Relaxed crystal structures

RuP4 (P-1), relaxed in r2SCAN:
{"group": "P-1", "cell": {"a": 7.548, "b": 7.17, "c": 4.732, "alpha": 100.52, "beta": 90.37, "gamma": 111.1}, "sites": [["Ru", "1a", 0, 0, 0], ["Ru", "2i", 0.6709, 0.3735, 0.9413], ["P", "2i", 0.7849, 0.1616, 0.1787], ["P", "2i", 0.876, 0.7042, 0.2059], ["P", "2i", 0.9007, 0.3682, 0.5984], ["P", "2i", 0.7684, 0.8309, 0.6088], ["P", "2i", 0.5492, 0.5728, 0.727], ["P", "2i", 0.4375, 0.086, 0.6591]]}

RuP4 (C2/c), relaxed in r2SCAN:
{"group": "C2/c", "cell": {"a": 5.133, "b": 10.661, "c": 11.376, "beta": 90.1}, "sites": [["Ru", "4a", 0, 0, 0], ["Ru", "4e", 0, 0.661, 0.25], ["P", "8f", 0.6887, 0.156, 0.0489], ["P", "8f", 0.6946, 0.8479, 0.0335], ["P", "8f", 0.177, 0.0072, 0.1957], ["P", "8f", 0.2048, 0.3191, 0.2247]]}

RuP4 (P21/c), relaxed in r2SCAN:
{"group": "P2_1/c", "cell": {"a": 4.745, "b": 9.39, "c": 7.183, "beta": 100.81}, "sites": [["Ru", "4e", 0.924, 0.8731, 0.8072], ["P", "4e", 0.148, 0.7878, 0.5531], ["P", "4e", 0.5672, 0.703, 0.7205], ["P", "4e", 0.7178, 0.9616, 0.0535], ["P", "4e", 0.6684, 0.0479, 0.6108]]}

RuP4 (C2/c), relaxed in r2SCAN:
{"group": "C2/c", "cell": {"a": 10.714, "b": 5.169, "c": 11.402, "beta": 91.71}, "sites": [["Ru", "8f", 0.1648, 0.862, 0.1279], ["P", "8f", 0.3212, 0.5661, 0.0753], ["P", "8f", 0.0101, 0.5637, 0.0953], ["P", "8f", 0.3196, 0.1912, 0.1691], ["P", "8f", 0.0111, 0.1634, 0.1553]]}

RuP4 (P-1), relaxed in r2SCAN:
{"group": "P-1", "cell": {"a": 9.594, "b": 7.214, "c": 4.737, "alpha": 100.85, "beta": 98.62, "gamma": 79.19}, "sites": [["Ru", "1a", 0, 0, 0], ["Ru", "1d", 0.5, 0, 0], ["Ru", "2i", 0.7554, 0.5555, 0.9215], ["P", "2i", 0.8392, 0.2818, 0.1685], ["P", "2i", 0.9071, 0.7747, 0.1973], ["P", "2i", 0.9268, 0.4228, 0.5945], ["P", "2i", 0.8251, 0.9577, 0.5924], ["P", "2i", 0.6625, 0.8161, 0.6879], ["P", "2i", 0.5805, 0.4058, 0.6425], ["P", "2i", 0.5804, 0.7298, 0.2281], ["P", "2i", 0.6724, 0.159, 0.3158]]}

LiRuP3 (P63/mmc), relaxed in r2SCAN:
{"group": "P6_3/mmc", "cell": {"a": 5.114, "c": 6.902}, "sites": [["Ru", "2a", 0, 0, 0], ["Li", "2d", "1/3", "2/3", 0.75], ["P", "6h", 0.1875, 0.375, 0.25]]}

RuP4 (C2221), relaxed in r2SCAN:
{"group": "C222_1", "cell": {"a": 5.136, "b": 10.617, "c": 5.697}, "sites": [["Ru", "4b", 0, 0.1695, 0.25], ["P", "8c", 0.3227, 0.3204, 0.3578], ["P", "8c", 0.2962, 0.0119, 0.3053]]}
